Relaxed structures: P212121 As2O5(100) on I-4 ZnGa2Te4(100)

2 cells of As2O5(100) on 2 of ZnGa2Te4(100), with [01-1] along [001]; the film is strained by −0.7% and −3.0% in the plane and +1.4% along its normal. The learned potential PET-MAD placed the film on the substrate, for up to three pairs of terminations. DFT then relaxed up to 6 Å on each side of the interface, with the rest of the substrate held and the rest of the film rigid, and the same atoms of each slab alone.

The strained slab of P212121 As2O5(100) alone (64 As and 160 O atoms), relaxed in r2SCAN+rVV10:
224
Lattice="0 11.8225 0 -11.9549 0 0 0 0 33.6" pbc="T T F"
O -7.611 5.095 6.843
O -1.64 11.003 6.849
O -4.205 0.293 7.582
O -10.178 6.203 7.576
O -6.243 2.155 7.742
O -0.264 8.068 7.744
As -8.669 5.3 8.028
O -11.419 5.551 7.978
As -2.697 11.21 8.034
O -5.449 11.467 7.979
As -4.427 5.722 8.055
As -10.403 11.635 8.061
O -4.261 4.029 8.605
O -10.236 9.941 8.609
O -9.56 3.98 8.724
O -3.58 9.884 8.729
O -8.961 0.42 9.047
As -5.587 2.939 8.97
O -2.986 6.328 9.044
As -11.562 8.851 8.972
O -11.626 0.415 9.139
O -5.65 6.325 9.133
O -2.174 0.262 9.427
As -11.147 4.508 9.397
O -8.146 6.174 9.422
As -5.169 10.421 9.395
O -1.042 4.441 9.647
O -7.018 10.355 9.647
O -6.811 3.961 9.658
O -0.833 9.873 9.658
O -11.142 2.869 10.008
O -5.161 8.783 10.008
O -10.699 8.038 10.249
O -4.731 2.124 10.251
As -2.025 5.702 10.274
As -7.999 11.617 10.275
As -6.7 5.582 10.384
As -0.726 11.494 10.385
O -6.976 1.093 10.639
O -1 7 10.637
O -10.674 5.469 10.708
O -4.698 11.38 10.708
O -0.934 1.287 11.28
O -6.909 7.196 11.281
O -5.295 5.064 11.405
O -11.274 10.979 11.405
As -5.384 1.042 11.531
As -11.572 2.287 11.548
As -11.361 6.956 11.526
As -5.592 8.198 11.547
O -7.853 4.908 11.641
O -1.877 10.817 11.643
O -2.783 5.129 11.664
O -8.757 11.047 11.667
O -10.107 1.498 11.903
O -4.127 7.41 11.905
O -3.743 1.206 12.33
O -9.72 7.116 12.324
O -6.046 2.46 12.449
O -0.069 8.37 12.449
O -0.215 3.421 12.603
O -6.191 9.332 12.603
As -8.806 5.737 12.74
As -4.266 5.756 12.675
As -2.831 11.647 12.742
As -10.244 11.668 12.675
O -6.071 0.015 12.858
O -0.086 5.928 12.854
O -9.823 4.414 13.074
O -3.845 10.323 13.075
O -4.111 4.188 13.52
O -10.089 10.099 13.52
O -11.591 0.469 13.697
O -5.614 6.38 13.697
As -5.432 3.171 13.838
As -11.41 9.082 13.838
O -9.023 0.542 13.915
As -11.423 4.582 13.857
O -3.046 6.453 13.915
As -5.445 10.493 13.857
O -2.086 0.448 14.106
O -8.063 6.36 14.106
O -6.819 4.072 14.276
O -0.842 9.983 14.276
O -1.108 4.398 14.649
O -7.085 10.309 14.649
O -10.806 3.144 14.804
O -4.828 9.055 14.804
O -4.694 2.227 15.016
As -6.612 5.717 15.046
O -10.672 8.138 15.016
As -0.634 11.628 15.046
As -2.06 5.746 15.075
As -8.038 11.657 15.075
O -10.752 5.625 15.159
O -4.775 11.537 15.159
O -7.044 1.185 15.384
O -1.066 7.096 15.384
O -0.778 1.403 15.879
O -6.755 7.314 15.879
O -5.267 5.112 16.058
O -11.245 11.024 16.058
As -5.424 1.012 16.2
As -11.414 2.423 16.197
As -11.402 6.923 16.2
As -5.436 8.335 16.197
O -7.819 5.038 16.264
O -1.842 10.95 16.264
O -2.796 5.137 16.465
O -8.774 11.049 16.465
O -10.024 1.527 16.633
O -4.047 7.439 16.633
O -3.786 1.182 16.997
O -9.763 7.093 16.997
O -6.042 2.452 17.144
O -0.064 8.364 17.144
O -0.198 3.369 17.373
As -8.805 5.75 17.421
As -4.258 5.786 17.393
O -6.176 9.28 17.373
As -10.236 11.697 17.393
As -2.827 11.661 17.421
O -0.106 5.875 17.503
O -6.083 11.786 17.503
O -9.806 4.407 17.735
O -3.829 10.319 17.735
O -4.111 4.188 18.22
O -10.089 10.099 18.22
O -11.591 0.469 18.398
O -5.614 6.38 18.398
As -5.432 3.171 18.539
As -11.41 9.082 18.539
O -9.023 0.542 18.616
As -11.423 4.582 18.558
O -3.046 6.453 18.616
As -5.445 10.493 18.558
O -2.086 0.448 18.806
O -8.063 6.36 18.806
O -6.819 4.072 18.976
O -0.842 9.983 18.976
O -1.108 4.398 19.35
O -7.085 10.309 19.35
O -10.806 3.144 19.505
O -4.828 9.055 19.505
O -4.694 2.227 19.716
As -6.612 5.717 19.747
O -10.672 8.138 19.716
As -0.634 11.628 19.747
As -2.06 5.746 19.776
As -8.038 11.657 19.776
O -10.752 5.625 19.86
O -4.775 11.537 19.86
O -7.044 1.185 20.085
O -1.066 7.096 20.085
O -0.778 1.403 20.58
O -6.755 7.314 20.58
O -5.256 5.111 20.757
O -11.234 11.022 20.757
As -5.439 1.009 20.918
As -11.407 2.409 20.882
As -11.417 6.92 20.918
As -5.43 8.32 20.882
O -7.797 4.991 21.009
O -1.819 10.902 21.009
O -2.791 5.112 21.152
O -8.768 11.023 21.152
O -10.01 1.515 21.28
O -4.033 7.426 21.28
O -3.785 1.142 21.717
O -9.762 7.053 21.717
O -6.071 2.478 21.964
O -0.279 3.326 22.011
O -0.093 8.389 21.964
O -6.257 9.237 22.011
As -8.925 5.615 22.064
As -4.202 5.79 22.074
As -2.948 11.526 22.064
As -10.179 11.701 22.074
O -0.152 5.868 22.162
O -6.13 11.78 22.162
O -9.937 4.304 22.33
O -3.959 10.216 22.33
O -11.636 0.602 22.945
O -5.659 6.513 22.945
O -4.163 4.217 22.985
O -10.141 10.128 22.985
As -11.556 4.512 23.229
As -5.579 10.423 23.229
O -9.055 0.535 23.332
O -3.077 6.446 23.332
As -5.482 3.221 23.351
As -11.459 9.133 23.351
O -2.321 0.176 23.571
O -8.298 6.088 23.571
O -6.752 4.203 23.968
O -1.223 4.389 23.97
O -0.774 10.114 23.968
O -7.2 10.3 23.97
As -0.695 0.125 24.211
O -10.947 3.101 24.229
As -6.672 6.036 24.211
O -4.97 9.012 24.229
O -10.813 5.611 24.428
O -4.836 11.522 24.428
O -4.86 2.318 24.623
As -2.272 5.606 24.626
O -10.837 8.229 24.623
As -8.249 11.517 24.626
O -1.219 1.688 24.918
O -7.196 7.6 24.918
O -7.156 1.02 24.978
O -1.179 6.931 24.978
As -5.468 0.857 25.574
As -11.841 2.57 25.604
As -11.446 6.768 25.574
As -5.863 8.482 25.604
O -5.678 5.748 25.68
O -11.655 11.659 25.68
O -3.079 4.953 25.842
O -9.056 10.864 25.842
O -10.928 1.045 25.995
O -4.95 6.956 25.995
O -0.055 3.623 26.799
O -6.032 9.534 26.799

The strained slab of P212121 As2O5(100) alone (64 As and 160 O atoms), relaxed in r2SCAN+rVV10:
224
Lattice="0 11.8225 0 -11.9549 0 0 0 0 33.6" pbc="T T F"
O -1.046 0.74 6.673
O -7.02 6.658 6.663
As -4.835 3.095 6.939
As -10.822 9.002 6.947
O -4.946 4.828 7.292
O -10.925 10.736 7.302
As -6.287 5.822 7.815
As -0.315 11.726 7.825
O -6.201 2.415 7.898
O -0.23 8.315 7.903
O -3.5 2.727 8.06
O -9.484 8.636 8.066
O -7.363 4.627 8.526
O -1.397 10.536 8.534
O -11.334 0.739 9.035
O -1.791 4.782 9.046
O -5.357 6.657 9.029
O -7.769 10.691 9.047
O -11.474 3.414 9.144
O -5.504 9.331 9.14
As -6.987 3.072 9.345
As -2.504 3.324 9.323
As -1.012 8.981 9.346
As -8.484 9.235 9.326
O -1.568 1.877 9.474
O -10.989 4.669 9.465
O -7.549 7.788 9.474
O -5.014 10.581 9.462
O -7.363 1.365 9.873
O -1.388 7.275 9.866
As -6.16 0.09 10.197
As -0.187 5.999 10.193
As -11.952 1.823 10.344
O -8.465 3.546 10.294
As -5.977 7.736 10.342
O -2.487 9.463 10.293
O -5.754 3.638 10.351
O -11.733 9.548 10.351
O -4.803 1.149 10.641
O -10.783 7.057 10.637
O -3.328 3.397 10.789
O -9.307 9.306 10.794
O -10.281 1.588 11.073
O -4.306 7.507 11.075
O -0.575 0.326 11.285
O -6.555 6.239 11.284
As -4.797 2.735 11.613
As -9.363 2.91 11.594
O -0.799 5.361 11.627
As -10.777 8.643 11.612
As -3.386 8.828 11.592
O -6.775 11.276 11.629
O -0.644 2.805 11.69
O -6.622 8.716 11.69
O -10.343 4.235 11.968
O -4.366 10.151 11.965
O -4.682 4.391 12.475
O -10.656 10.298 12.474
O -6.194 2.216 12.577
O -0.22 8.124 12.576
As -0.047 4.091 12.742
As -5.969 5.47 12.678
As -6.024 10.003 12.742
As -11.943 11.377 12.678
O -3.647 2.069 12.86
O -8.629 2.275 12.95
O -9.627 7.983 12.86
O -2.653 8.193 12.948
O -7.366 4.564 13.098
O -1.388 10.473 13.096
O -1.692 4.247 13.52
O -7.669 10.158 13.52
O -11.389 5.501 13.674
O -5.412 11.412 13.674
O -11.255 0.506 13.886
As -7.196 2.928 13.916
As -2.644 2.899 13.945
O -5.278 6.418 13.886
As -8.621 8.81 13.945
As -1.218 8.839 13.916
O -11.336 3.019 14.03
O -5.358 8.931 14.03
O -1.65 1.549 14.254
O -7.628 7.46 14.254
O -7.339 1.331 14.75
O -1.362 7.242 14.75
O -5.851 3.532 14.929
O -11.828 9.444 14.929
As -6.02 0.31 15.067
As -0.03 1.722 15.07
O -8.403 3.606 15.134
As -0.043 6.221 15.067
As -6.008 7.633 15.07
O -2.426 9.517 15.134
O -3.38 3.507 15.336
O -9.357 9.418 15.336
O -4.63 1.206 15.503
O -10.608 7.117 15.503
O -10.347 1.551 15.867
O -4.37 7.462 15.867
O -0.648 0.281 16.015
O -6.625 6.192 16.015
O -0.782 5.276 16.243
O -6.759 11.187 16.243
As -9.388 2.894 16.291
As -4.842 2.859 16.264
As -10.819 8.77 16.264
As -3.411 8.806 16.291
O -0.689 2.769 16.374
O -6.667 8.681 16.374
O -10.39 4.237 16.605
O -4.412 10.149 16.605
O -4.695 4.457 17.091
O -10.672 10.368 17.091
O -6.197 2.264 17.269
O -0.22 8.175 17.269
As -0.051 4.062 17.428
As -6.016 5.474 17.409
As -6.029 9.974 17.428
As -0.038 11.385 17.409
O -3.629 2.192 17.486
O -9.607 8.103 17.486
O -8.647 2.285 17.677
O -2.669 8.196 17.677
O -7.403 4.573 17.847
O -1.425 10.484 17.847
O -1.692 4.247 18.221
O -7.669 10.158 18.221
O -11.389 5.501 18.375
O -5.412 11.412 18.375
O -11.255 0.506 18.587
As -7.196 2.928 18.617
As -2.644 2.899 18.646
O -5.278 6.418 18.587
As -8.621 8.81 18.646
As -1.218 8.839 18.617
O -11.336 3.019 18.731
O -5.358 8.931 18.731
O -1.65 1.549 18.955
O -7.628 7.46 18.955
O -7.339 1.331 19.451
O -1.362 7.242 19.451
O -5.851 3.532 19.63
O -11.828 9.444 19.63
As -6.02 0.31 19.768
As -0.03 1.722 19.771
O -8.403 3.606 19.835
As -0.043 6.221 19.768
As -6.008 7.633 19.771
O -2.426 9.517 19.835
O -3.38 3.507 20.037
O -9.357 9.418 20.037
O -4.63 1.206 20.204
O -10.608 7.117 20.204
O -10.347 1.551 20.568
O -4.37 7.462 20.568
O -0.682 0.3 20.812
O -6.66 6.211 20.812
As -9.434 2.924 20.938
As -3.456 8.835 20.938
As -4.814 2.841 21.004
O -0.716 2.794 21.02
O -0.788 5.34 20.99
O -6.694 8.705 21.02
As -10.791 8.752 21.004
O -6.765 11.251 20.99
O -10.427 4.27 21.22
O -4.45 10.181 21.22
O -4.706 4.465 21.824
O -10.683 10.376 21.824
O -6.179 2.194 21.99
O -0.201 8.105 21.99
As -0.071 4.067 22.076
As -6.049 9.979 22.076
O -3.544 2.22 22.203
As -6.075 5.402 22.152
O -9.522 8.132 22.203
As -0.098 11.313 22.152
O -8.705 2.234 22.271
O -2.727 8.145 22.271
O -7.39 4.462 22.636
O -1.413 10.373 22.636
O -1.575 4.186 22.998
O -7.553 10.097 22.998
O -11.186 2.912 23.209
O -11.282 5.39 23.198
O -5.208 8.824 23.209
O -5.304 11.301 23.198
As -7.329 2.735 23.289
As -1.352 8.646 23.289
O -11.421 0.257 23.534
As -2.69 2.929 23.515
O -5.443 6.168 23.534
As -8.668 8.84 23.515
O -1.571 1.547 23.688
O -7.548 7.458 23.688
O -7.621 0.992 23.916
O -1.643 6.903 23.916
As -11.864 1.808 24.303
As -5.887 7.72 24.303
As -6.165 0.294 24.384
As -0.187 6.206 24.384
O -8.516 3.428 24.495
O -2.538 9.34 24.495
O -5.175 1.745 24.59
O -6.048 2.88 24.627
O -11.152 7.656 24.59
O -0.071 8.791 24.627
O -3.367 3.559 24.826
O -9.345 9.47 24.826
O -10.398 1.448 25.258
O -4.42 7.359 25.258
O -0.63 2.678 25.678
O -6.608 8.59 25.678
As -9.21 2.603 25.836
O -0.443 5.402 25.846
As -3.233 8.514 25.836
O -6.42 11.314 25.846
O -10.233 3.948 26.331
O -4.256 9.859 26.331
As -0.001 3.92 26.791
As -5.979 9.832 26.791
O -8.293 1.947 26.973
O -2.315 7.858 26.973

The strained slab of P212121 As2O5(100) alone (64 As and 160 O atoms), relaxed in r2SCAN+rVV10:
224
Lattice="0 11.8225 0 -11.9549 0 0 0 0 33.6" pbc="T T F"
O -8.994 1.449 6.729
O -3.019 7.358 6.728
As -0.717 3.306 6.858
As -6.692 9.214 6.852
O -10.979 3.398 7.406
O -5.001 9.309 7.404
O -1.272 4.811 7.686
O -7.241 10.717 7.687
As -9.961 2.03 7.864
As -3.986 7.939 7.862
O -1.387 2.135 8.025
O -7.361 8.047 8.023
O -11.17 0.866 8.339
O -5.193 6.774 8.339
O -5.963 1.141 8.838
O -11.95 7.058 8.837
O -6.876 2.26 8.892
O -0.906 8.178 8.887
O -4.226 3.008 8.993
O -10.202 8.919 8.995
As -0.928 5.59 9.159
As -6.898 11.497 9.16
As -0.666 1.192 9.334
O -9.329 2.75 9.292
As -6.643 7.103 9.335
O -3.354 8.659 9.291
O -8.317 0.344 9.768
O -2.347 6.258 9.767
O -2.343 0.958 9.964
O -6.28 5.471 9.955
O -8.319 6.867 9.966
O -0.306 11.383 9.957
As -3.4 2.368 10.203
O -11.928 4.687 10.212
As -9.377 8.277 10.204
O -5.943 10.594 10.212
As -8 2.098 10.357
As -2.024 8.011 10.357
O -11.915 2.161 10.553
O -2.207 3.585 10.59
O -5.934 8.073 10.551
O -8.186 9.496 10.59
O -8.101 3.803 11.056
O -2.126 9.714 11.058
O -6.65 1.596 11.422
As -6.817 4.822 11.441
O -0.675 7.509 11.424
As -0.843 10.734 11.444
As -0.706 3.509 11.514
As -6.683 9.419 11.513
O -9.2 1.552 11.586
O -3.223 7.463 11.586
O -4.086 1.779 11.665
O -10.063 7.688 11.667
O -5.41 3.979 11.864
O -11.39 9.891 11.866
O -11.019 3.714 12.304
O -5.042 9.624 12.303
O -1.352 4.934 12.424
O -7.329 10.843 12.425
As -5.538 2.329 12.634
O -7.455 5.85 12.588
As -11.515 8.24 12.635
O -1.482 11.762 12.589
As -10.118 2.336 12.731
As -4.141 8.247 12.732
O -1.367 2.471 12.816
O -7.345 8.384 12.817
O -11.111 0.993 13.023
O -5.134 6.903 13.023
O -5.391 0.754 13.492
O -11.369 6.666 13.492
O -6.894 2.947 13.67
O -0.917 8.859 13.67
As -0.748 1.149 13.83
As -0.735 5.649 13.811
As -6.726 7.06 13.83
As -6.713 11.56 13.811
O -4.326 3.02 13.888
O -10.303 8.931 13.888
O -9.344 2.926 14.079
O -3.366 8.838 14.079
O -8.1 0.639 14.248
O -2.122 6.55 14.248
O -2.388 0.965 14.622
O -8.366 6.876 14.622
O -6.109 5.622 14.777
O -0.131 11.533 14.777
As -7.892 2.284 15.019
As -3.341 2.313 15.048
O -11.952 4.705 14.989
As -9.318 8.224 15.048
As -1.915 8.195 15.019
O -5.975 10.617 14.989
O -0.077 2.192 15.133
O -6.055 8.104 15.133
O -2.347 3.663 15.357
O -8.324 9.574 15.357
O -8.036 3.881 15.852
O -2.058 9.792 15.852
O -6.547 1.679 16.031
O -0.57 7.59 16.031
O -9.1 1.605 16.237
As -0.727 3.49 16.172
As -6.717 4.901 16.169
O -3.122 7.517 16.237
As -6.705 9.401 16.172
As -0.739 10.813 16.169
O -4.077 1.704 16.439
O -10.054 7.615 16.439
O -5.327 4.005 16.606
O -11.305 9.917 16.606
O -11.044 3.66 16.97
O -5.066 9.572 16.97
O -1.345 4.93 17.117
O -7.322 10.842 17.117
O -7.456 5.847 17.346
O -1.478 11.758 17.346
As -10.085 2.317 17.394
As -5.539 2.353 17.366
As -4.107 8.228 17.394
As -11.516 8.264 17.366
O -1.386 2.442 17.476
O -7.364 8.353 17.476
O -11.087 0.974 17.708
O -5.109 6.886 17.708
O -5.391 0.754 18.193
O -11.369 6.666 18.193
O -6.894 2.947 18.371
O -0.917 8.859 18.371
As -0.748 1.149 18.531
As -0.735 5.649 18.512
As -6.726 7.06 18.531
As -6.713 11.56 18.512
O -4.326 3.02 18.588
O -10.303 8.931 18.588
O -9.344 2.926 18.779
O -3.366 8.838 18.779
O -8.1 0.639 18.949
O -2.122 6.55 18.949
O -2.388 0.965 19.323
O -8.366 6.876 19.323
O -6.109 5.622 19.478
O -0.131 11.533 19.478
As -7.892 2.284 19.72
As -3.341 2.313 19.748
O -11.952 4.705 19.689
As -9.318 8.224 19.748
As -1.915 8.195 19.72
O -5.975 10.617 19.689
O -0.077 2.192 19.833
O -6.055 8.104 19.833
O -2.347 3.663 20.058
O -8.324 9.574 20.058
O -8.036 3.881 20.553
O -2.058 9.792 20.553
O -6.533 1.594 20.68
O -0.555 7.505 20.68
As -0.705 3.519 20.849
As -6.683 9.431 20.849
As -6.667 4.871 20.887
As -0.689 10.782 20.887
O -9.054 1.584 21.001
O -3.076 7.495 21.001
O -4.043 1.608 21.144
O -10.021 7.519 21.144
O -5.33 3.875 21.195
O -11.307 9.787 21.195
O -10.959 3.661 21.624
O -4.981 9.572 21.624
O -1.358 4.959 21.81
O -7.336 10.87 21.81
As -5.527 2.162 22.033
As -11.505 8.073 22.033
As -10.047 2.327 22.127
O -1.419 2.455 22.083
O -7.328 5.802 22.143
As -4.069 8.238 22.127
O -7.397 8.367 22.083
O -1.351 11.713 22.143
O -11.084 1.033 22.481
O -5.106 6.944 22.481
O -6.909 2.988 22.869
O -0.932 8.899 22.869
O -5.581 0.604 23.032
O -11.559 6.515 23.032
As -0.755 1.29 23.242
As -6.733 7.201 23.242
O -4.509 2.977 23.325
O -10.487 8.889 23.325
As -0.958 5.356 23.404
As -6.935 11.268 23.404
O -9.355 2.826 23.609
O -3.377 8.737 23.609
O -8.071 0.714 23.924
O -2.093 6.625 23.924
O -2.398 1.298 24.041
O -8.375 7.209 24.041
O -11.756 4.043 24.069
O -5.779 9.954 24.069
As -7.689 2.452 24.274
As -3.174 2.808 24.325
O -2.431 4.306 24.312
As -1.711 8.363 24.274
As -9.151 8.719 24.325
O -8.408 10.217 24.312
O -0.183 0.134 24.497
O -0.322 2.794 24.482
O -6.161 6.045 24.497
O -6.299 8.705 24.482
O -8.024 3.973 25.15
O -2.046 9.884 25.15
O -6.51 1.901 25.478
O -0.532 7.812 25.478
As -6.988 5.245 25.793
As -1.01 11.157 25.793
O -3.804 2.488 25.889
O -9.781 8.399 25.889
O -5.578 4.367 26.32
O -11.556 10.278 26.32
As -5.391 2.633 26.692
As -11.368 8.544 26.692
O -1.782 0.166 26.913
O -7.76 6.077 26.913
